Relaxed structures: R-3m Bi2GeTe4(0001) on Fm-3m BaF2(111)

1 cell of Bi2GeTe4(0001) on 1 of BaF2(111), with [11-20] along [10-1]; the film is strained by +0.5% and +0.5% in the plane and +0.1% along its normal. The learned potential PET-MAD placed the film on the substrate, for up to three pairs of terminations. DFT then relaxed up to 6 Å on each side of the interface, with the rest of the substrate held and the rest of the film rigid, and the same atoms of each slab alone.

The interface (6 Ba, 4 Bi, 12 F, 2 Ge and 8 Te atoms), relaxed in r2SCAN+rVV10:
32
Lattice="4.3524 0 0 -2.1762 3.7693 0 0 0 60.48" pbc="T T F"
F 2.177 3.768 6.752
Ba 2.173 1.251 7.577
F -0.001 2.509 8.484
F 2.177 1.258 10.221
Ba -0.005 2.512 11.13
F 0 0 12.031
F 0 2.513 13.808
Ba 0 0 14.697
F 2.176 1.256 15.585
F 0 0 17.362
Ba 2.176 1.256 18.25
F 0 2.513 19.139
F 2.176 1.256 20.916
Ba -0.001 2.513 21.816
F 0 0 22.73
F 0.001 2.514 24.458
Ba 0.001 0.001 25.371
F 2.176 1.258 26.175
Te -0.042 2.539 28.678
Bi 4.292 0.037 30.409
Te 2.132 1.282 32.493
Ge -0.06 2.547 34.146
Te 4.293 0.034 35.795
Bi 2.117 1.291 37.886
Te -0.059 2.547 39.624
Te 4.292 0.034 42.78
Bi 2.116 1.29 44.518
Te -0.06 2.547 46.609
Ge 4.293 0.034 48.258
Te 2.118 1.292 49.895
Bi -0.055 2.548 51.999
Te 4.296 0.036 53.73

The strained slab of R-3m Bi2GeTe4(0001) alone (4 Bi, 2 Ge and 8 Te atoms), relaxed in r2SCAN+rVV10:
14
Lattice="4.3524 0 0 -2.1762 3.7693 0 0 0 38.4" pbc="T T F"
Te -0.042 2.536 6.676
Bi 4.294 0.033 8.407
Te 2.133 1.28 10.489
Ge -0.057 2.543 12.139
Te 4.295 0.03 13.787
Bi 2.119 1.287 15.878
Te -0.057 2.543 17.616
Te 4.295 0.029 20.772
Bi 2.119 1.286 22.51
Te -0.057 2.543 24.601
Ge 4.295 0.03 26.25
Te 2.12 1.288 27.887
Bi -0.052 2.544 29.991
Te 4.298 0.032 31.722
